Relaxed surfaces of BBrNa2H4 (I41/a)

Miller indices refer to the conventional cell with roughly a = 5.9 Å, c = 11.8 Å. A slab's termination, or an adsorbate's site, needn't be the most stable one. Unless it was free, the lattice is the bulk crystal's, which may come from another functional.

A (100) slab (8 B, 8 Br, 32 H and 16 Na atoms), relaxed in r2SCAN+rVV10:
64
Lattice="5.9118 0 0 0 11.7823 0 0 0 25.1376" pbc="T T F"
H 5.21 0.715 7.379
H 2.254 2.231 7.379
H 3.654 3.641 7.416
H 0.698 11.087 7.416
B 5.89 0.006 8.11
B 2.934 2.939 8.11
Br 0.029 5.897 8.061
Br 2.985 8.831 8.061
Na 2.925 0.039 8.208
Na 5.881 2.907 8.208
Na 2.985 5.85 8.226
Na 0.029 8.878 8.226
H 2.21 3.639 8.806
H 5.166 11.089 8.806
H 0.663 0.7 8.853
H 3.619 2.246 8.853
H 3.69 5.185 10.406
H 2.28 6.595 10.366
H 5.236 8.133 10.366
H 0.734 9.543 10.406
Na 0.014 5.92 11.033
Na 2.97 8.808 11.033
Br 2.947 -0.001 11.123
Br 5.903 2.946 11.123
Na 2.946 2.973 11.081
B 2.966 5.892 11.092
B 0.01 8.836 11.092
Na 5.902 11.755 11.081
H 2.239 5.192 11.777
H 3.655 6.595 11.812
H 0.699 8.133 11.812
H 5.195 9.536 11.777
H 5.213 0.703 13.325
H 2.257 2.242 13.325
H 3.672 3.645 13.361
H 0.717 11.083 13.361
B 5.901 0.001 14.046
B 2.945 2.945 14.046
Br 0.009 5.89 14.015
Br 2.965 8.837 14.015
Na 2.942 0.029 14.105
Na 5.898 2.916 14.105
Na 2.966 5.864 14.056
Na 0.01 8.864 14.056
H 2.222 3.652 14.732
H 5.178 11.076 14.732
H 0.676 0.704 14.771
H 3.632 2.242 14.771
H 3.702 5.198 16.331
H 2.293 6.591 16.285
H 5.249 8.137 16.285
H 0.746 9.53 16.331
Na 2.927 2.987 16.912
Na 0.031 5.93 16.929
Na 2.987 8.798 16.929
Na 5.883 11.741 16.912
B 2.978 5.898 17.027
B 0.022 8.83 17.027
Br 2.926 0.006 17.077
Br 5.882 2.94 17.077
H 2.258 5.196 17.721
H 5.214 9.532 17.721
H 3.658 6.606 17.759
H 0.702 8.122 17.759

A (001) slab (4 B, 4 Br, 16 H and 8 Na atoms), relaxed in r2SCAN+rVV10:
32
Lattice="5.9118 0 0 0 5.9118 0 0 0 25.062" pbc="T T F"
H 5.22 0.715 7.358
H 0.692 5.196 7.358
B 0 0 8.067
Br 2.956 2.956 8.051
Na 2.956 0 8.158
Na 0 2.956 8.203
H 0.713 0.69 8.786
H 5.199 5.222 8.786
H 5.188 2.267 10.367
H 0.724 3.644 10.367
Na 0 0 11.003
Br 2.956 0 11.078
B 0 2.956 11.07
Na 2.956 2.956 11.056
H 0.688 2.232 11.771
H 5.224 3.68 11.771
H 3.644 2.232 13.291
H 2.268 3.68 13.291
Br 0 0 13.984
Na 0 2.956 14.006
B 2.956 2.956 13.992
Na 2.956 0 14.059
H 2.232 2.267 14.695
H 3.68 3.644 14.695
H 3.669 0.69 16.276
H 2.243 5.222 16.276
Na 0 0 16.904
Na 2.956 2.956 16.859
B 2.956 0 16.995
Br 0 2.956 17.011
H 2.264 0.715 17.704
H 3.648 5.196 17.704

A (105) slab (10 B, 10 Br, 40 H and 20 Na atoms), relaxed in r2SCAN+rVV10:
80
Lattice="5.9118 0 0 -2.9559 15.9104 0 0 0 26.3711" pbc="T T F"
Br 0.086 1.916 7.301
Na 3.047 1.773 7.494
H 0.76 15.459 7.616
H -0.888 6.393 8.182
H -0.674 14.212 8.178
H 0.616 5.122 8.512
B 0.044 15.125 8.549
Na 2.993 15.257 8.634
H 2.307 0.154 8.917
B -0.065 6.013 9.006
Na 2.892 5.948 9.18
H 0.64 6.965 9.327
H 0.736 14.775 9.492
Br 2.957 12.52 9.647
Na -0.002 12.546 9.768
Na 0.035 3.258 9.95
H 0.647 10.266 9.875
Br 2.992 3.213 10.009
H -0.637 5.578 10.002
H 5.222 0.874 10.322
H -0.835 9.053 10.381
B -0.064 9.9 10.799
H -2.252 15.468 10.893
Na 2.914 9.962 10.959
B 0.013 0.501 11.248
Na 2.971 0.456 11.209
H -0.694 10.844 11.255
H 0.731 1.421 11.602
Na -0.018 7.138 11.637
H 0.631 9.434 11.694
Br 2.931 7.147 11.792
H 0.792 4.681 11.869
H 5.215 0.146 12.176
H 5.21 3.455 12.362
Na 2.952 13.688 12.428
Br -0.005 13.694 12.463
H 2.258 11.393 12.667
B 0.04 4.337 12.764
Na 2.988 4.368 12.842
H -0.625 5.298 13.125
H 3.581 10.01 13.247
Na -0.032 10.94 13.529
B 2.916 10.971 13.607
H 0.698 3.915 13.704
Na 0.004 1.619 13.943
Br 2.961 1.614 13.909
H 3.657 11.853 14.009
H -2.259 15.162 14.195
H 2.164 10.627 14.502
Br 0.025 8.16 14.579
H 2.325 5.873 14.677
Na 2.974 8.169 14.735
H 2.225 13.886 14.769
H 3.65 4.463 15.116
B 2.943 14.807 15.123
Na -0.015 14.851 15.162
Na 0.042 5.346 15.412
H 2.252 15.75 15.478
B 3.02 5.408 15.572
H 3.791 6.255 15.99
H -2.266 14.434 16.049
H 3.592 9.73 16.369
Na 2.921 12.05 16.421
Br -0.036 12.095 16.362
H 2.309 5.042 16.496
Na 2.958 2.761 16.603
Br -0.001 2.787 16.724
H 2.219 0.532 16.879
H 2.316 8.343 17.045
Na 0.064 9.36 17.191
B 3.021 9.294 17.365
H 0.649 15.154 17.455
Na 5.875 0.05 17.737
B 2.912 0.183 17.822
H 2.34 10.185 17.859
H 3.63 1.096 18.194
H 3.844 8.915 18.19
H -0.76 15.759 18.755
Na -0.091 13.534 18.877
Br 2.87 13.392 19.071

A (101) slab (4 B, 4 Br, 16 H and 8 Na atoms), relaxed in r2SCAN+rVV10:
32
Lattice="5.9118 0 0 -2.9559 6.5911 0 0 0 24.067" pbc="T T F"
Br 0.082 1.421 7.346
Na 3.033 1.484 7.592
H 3.66 3.679 7.799
H 2.212 4.871 8.422
Na 0.024 3.873 8.842
B 2.967 3.976 8.76
H -0.548 6.241 8.972
H 2.312 3.014 9.139
H 3.68 4.335 9.686
H 3.757 0.895 9.763
Na -2.921 6.571 9.906
B 0.052 6.551 9.995
H 0.706 5.603 10.389
H 2.206 0.292 10.853
Br 0 2.577 11.43
Na 2.97 2.595 11.388
Br 2.956 5.284 12.637
Na -0.014 5.266 12.679
H 3.706 0.978 13.214
H 2.25 2.258 13.678
B 2.904 1.31 14.072
Na -0.034 1.29 14.161
H 2.155 0.375 14.304
H -0.724 3.527 14.381
H 0.644 4.848 14.928
H 3.504 1.62 15.095
Na 2.931 3.988 15.225
B -0.011 3.885 15.307
H 0.744 2.99 15.644
H -0.704 4.183 16.268
Na -0.077 6.377 16.475
Br 2.874 6.44 16.721

A (105) slab (10 B, 10 Br, 40 H and 20 Na atoms), relaxed in r2SCAN+rVV10 with the first 34 atoms held:
80
Lattice="5.9118 0 0 -2.9559 15.9104 0 0 0 28.1263" pbc="T T F"
H 3.681 9.668 11.788
H 2.231 5.075 11.96
Br 0 2.707 12.148
Na 2.956 2.719 12.177
H 2.269 0.375 12.321
H 2.231 8.391 12.297
Na 0 9.302 12.725
B 2.956 9.29 12.695
H 0.687 14.938 12.858
H 2.269 10.223 13.079
B 0 15.872 13.242
Na 2.956 15.86 13.213
H 3.681 0.86 13.641
H 3.643 8.877 13.616
Br 0 6.544 13.79
Na 2.956 6.532 13.76
H 3.681 4.176 13.977
H -0.725 15.494 14.149
Br 2.956 13.126 14.337
Na 0 13.138 14.366
H 2.231 2.9 14.486
H -0.687 10.794 14.51
Na 0 3.81 14.914
B 2.956 3.798 14.884
H 0.687 9.447 15.047
H 2.269 4.732 15.268
B 0 10.38 15.431
Na 2.956 10.369 15.402
H 3.643 3.385 15.805
H 0.725 11.279 15.83
Na 2.956 1.041 15.949
Br 0 1.052 15.978
H 0.725 14.595 16.166
H -0.725 10.002 16.338
H 0.932 4.561 7.471
H -0.481 3.195 7.835
B 0.117 4.163 8.292
Na 3.035 4.118 8.481
H -0.668 5.076 8.537
H 0.686 3.837 9.329
Br 3.005 1.467 9.386
Na 0.055 1.542 9.473
H -2.233 15.1 9.552
Br 0.041 8.19 9.959
H 2.358 5.812 10.096
H 2.257 13.821 10.09
Na 3.004 8.086 10.177
B 2.974 14.732 10.478
Na 0.014 14.755 10.613
H 3.679 4.456 10.73
Na 0.031 5.453 10.906
H 2.284 15.66 10.88
B 2.994 5.408 11.064
H -2.238 14.351 11.407
H 3.731 6.291 11.47
Br -0.008 12.025 11.591
Na 2.947 12.113 11.664
Na 0.009 7.557 16.463
Br 2.964 7.645 16.535
H -0.718 5.319 16.719
H -0.775 13.379 16.656
B -0.038 14.262 17.063
H 0.671 4.011 17.247
Na 2.925 14.217 17.22
H -0.724 15.214 17.396
Na 2.942 4.915 17.513
B -0.018 4.939 17.648
Na -0.048 11.584 17.949
H 0.699 5.849 18.036
H 0.597 13.859 18.03
Br 2.915 11.48 18.167
H -0.723 4.571 18.575
Na -0.055 2.218 18.653
Br 2.907 2.293 18.74
H 2.27 15.834 18.797
H -2.288 14.594 19.589
Na -0.079 15.552 19.645
B 2.839 15.507 19.835
H 0.481 0.565 20.291
H 2.024 15.109 20.655

A (101) slab (4 B, 4 Br, 16 H and 8 Na atoms), relaxed in r2SCAN+rVV10:
32
Lattice="5.9118 0 0 -2.9559 6.5911 0 0 0 25.9931" pbc="T T F"
H 2.044 2.431 7.486
H 3.443 3.773 7.966
B 2.86 2.759 8.336
H 3.65 1.838 8.501
Na -0.069 2.789 8.486
H 2.284 2.982 9.397
Br -0.007 5.32 9.686
Na 2.953 5.148 9.813
Na 2.957 1.353 10.926
Br -0.007 1.281 10.957
H 3.698 3.591 11.468
H 2.29 4.876 12.054
Na 0.007 3.975 12.336
B 2.966 3.915 12.391
H -0.691 6.301 12.635
H 2.231 2.983 12.674
H 3.681 0.938 13.319
H 3.647 4.211 13.358
B 2.946 0.007 13.602
Na 2.949 6.538 13.657
H 0.665 5.636 13.939
H 2.214 0.33 14.525
Br 0.007 2.641 15.037
Na 2.955 2.569 15.067
Na 0.003 5.364 16.18
Br 2.963 5.192 16.307
H 3.628 0.939 16.596
Na 0.069 1.132 17.508
H 2.262 2.083 17.492
B 3.052 1.162 17.657
H 2.469 0.149 18.028
H 3.868 1.491 18.507

A (100) slab (12 B, 12 Br, 48 H and 24 Na atoms), relaxed in r2SCAN+rVV10 with the first 32 atoms held:
96
Lattice="5.9118 0 0 0 11.7823 0 0 0 31.0495" pbc="T T F"
H 5.225 0.703 13.322
H 2.269 2.243 13.322
H 3.681 3.648 13.36
H 0.725 11.08 13.36
B 0 0 14.047
Na 2.956 0.032 14.047
Na 0 2.914 14.047
B 2.956 2.946 14.047
Br 0 5.891 14.047
Na 2.956 5.859 14.047
Br 2.956 8.837 14.047
Na 0 8.868 14.047
H 2.231 3.648 14.734
H 5.187 11.08 14.734
H 0.687 0.703 14.772
H 3.643 2.243 14.772
H 3.681 5.188 16.316
H 2.269 6.594 16.278
H 5.225 8.134 16.278
H 0.725 9.539 16.316
Br 2.956 0 17.003
Br 0 2.946 17.003
Na 2.956 2.977 17.003
Na 0 5.923 17.003
B 2.956 5.891 17.003
B 0 8.837 17.003
Na 2.956 8.805 17.003
Na 0 11.751 17.003
H 2.231 5.188 17.69
H 3.643 6.594 17.728
H 0.687 8.134 17.728
H 5.187 9.539 17.69
H 5.209 0.712 7.375
H 2.253 2.233 7.375
H 3.653 3.642 7.413
H 0.697 11.085 7.413
B 5.889 0.007 8.107
B 2.933 2.939 8.107
Br 0.03 5.898 8.061
Br 2.986 8.83 8.061
Na 2.926 0.035 8.195
Na 5.882 2.91 8.195
Na 2.986 5.852 8.224
Na 0.03 8.876 8.224
H 0.663 0.702 8.846
H 3.619 2.244 8.846
H 2.208 3.636 8.805
H 5.164 11.092 8.805
H 3.688 5.185 10.408
H 2.278 6.596 10.369
H 5.234 8.132 10.369
H 0.732 9.543 10.408
Na 0.013 5.921 11.044
Na 2.969 8.806 11.044
Br 5.905 2.947 11.11
Na 2.948 2.973 11.083
B 2.965 5.892 11.094
B 0.009 8.836 11.094
Br 2.949 11.781 11.11
Na 5.904 11.754 11.083
H 2.239 5.19 11.779
H 3.655 6.594 11.815
H 0.699 8.134 11.815
H 5.195 9.538 11.779
H 5.213 0.703 19.235
H 2.257 2.243 19.235
H 3.673 3.647 19.271
H 0.717 11.081 19.271
Br 0.007 5.89 19.94
Br 2.963 8.838 19.94
Na 2.943 0.03 20.006
B 5.902 0.001 19.956
B 2.946 2.945 19.956
Na 5.899 2.915 20.006
Na 2.964 5.863 19.967
Na 0.008 8.865 19.967
H 2.223 3.652 20.641
H 5.179 11.076 20.641
H 0.678 0.704 20.68
H 3.634 2.241 20.68
H 3.703 5.201 22.244
H 2.293 6.593 22.203
H 5.249 8.135 22.203
H 0.747 9.527 22.244
Na 2.926 2.985 22.825
Na 5.882 11.743 22.825
Na 0.03 5.926 22.854
B 2.979 5.898 22.943
B 0.023 8.83 22.943
Na 2.986 8.801 22.854
Br 2.925 0.007 22.988
Br 5.881 2.938 22.988
H 2.259 5.194 23.637
H 5.215 9.534 23.637
H 3.659 6.603 23.674
H 0.703 8.125 23.674

A (001) slab (6 B, 6 Br, 24 H and 12 Na atoms), relaxed in r2SCAN+rVV10 with the first 20 atoms held:
48
Lattice="5.9118 0 0 0 5.9118 0 0 0 30.9532" pbc="T T F"
H 0.687 2.231 11.761
H 5.225 3.681 11.761
H 3.643 2.231 13.301
H 2.269 3.681 13.301
Br 0 0 14.004
Na 2.956 0 14.036
Na 0 2.956 13.972
B 2.956 2.956 14.004
H 2.231 2.269 14.706
H 3.681 3.643 14.706
H 3.681 0.687 16.247
H 2.231 5.225 16.247
B 2.956 0 16.949
Br 0 2.956 16.949
Na 2.956 2.956 16.918
Na 0 0 16.981
H 2.269 0.725 17.652
H 3.643 5.187 17.652
H 5.225 0.725 19.192
H 0.687 5.187 19.192
H 5.219 0.715 7.356
H 0.692 5.197 7.356
Br 2.956 2.956 8.046
B 0 0 8.065
Na 2.956 0 8.154
Na 0 2.956 8.197
H 0.713 0.69 8.784
H 5.199 5.222 8.784
H 5.187 2.268 10.358
H 0.725 3.643 10.358
Na 0 0 11.009
Br 2.956 0 11.073
B 0 2.956 11.06
Na 2.956 2.956 11.058
B 0 0 19.893
Na 2.956 0 19.895
Na 0 2.956 19.944
Br 2.956 2.956 19.88
H 0.725 0.687 20.595
H 5.187 5.224 20.595
H 5.199 2.266 22.169
H 0.713 3.646 22.169
Na 0 0 22.757
Na 2.956 2.956 22.799
Br 2.956 0 22.908
B 0 2.956 22.888
H 0.692 2.241 23.598
H 5.219 3.67 23.598
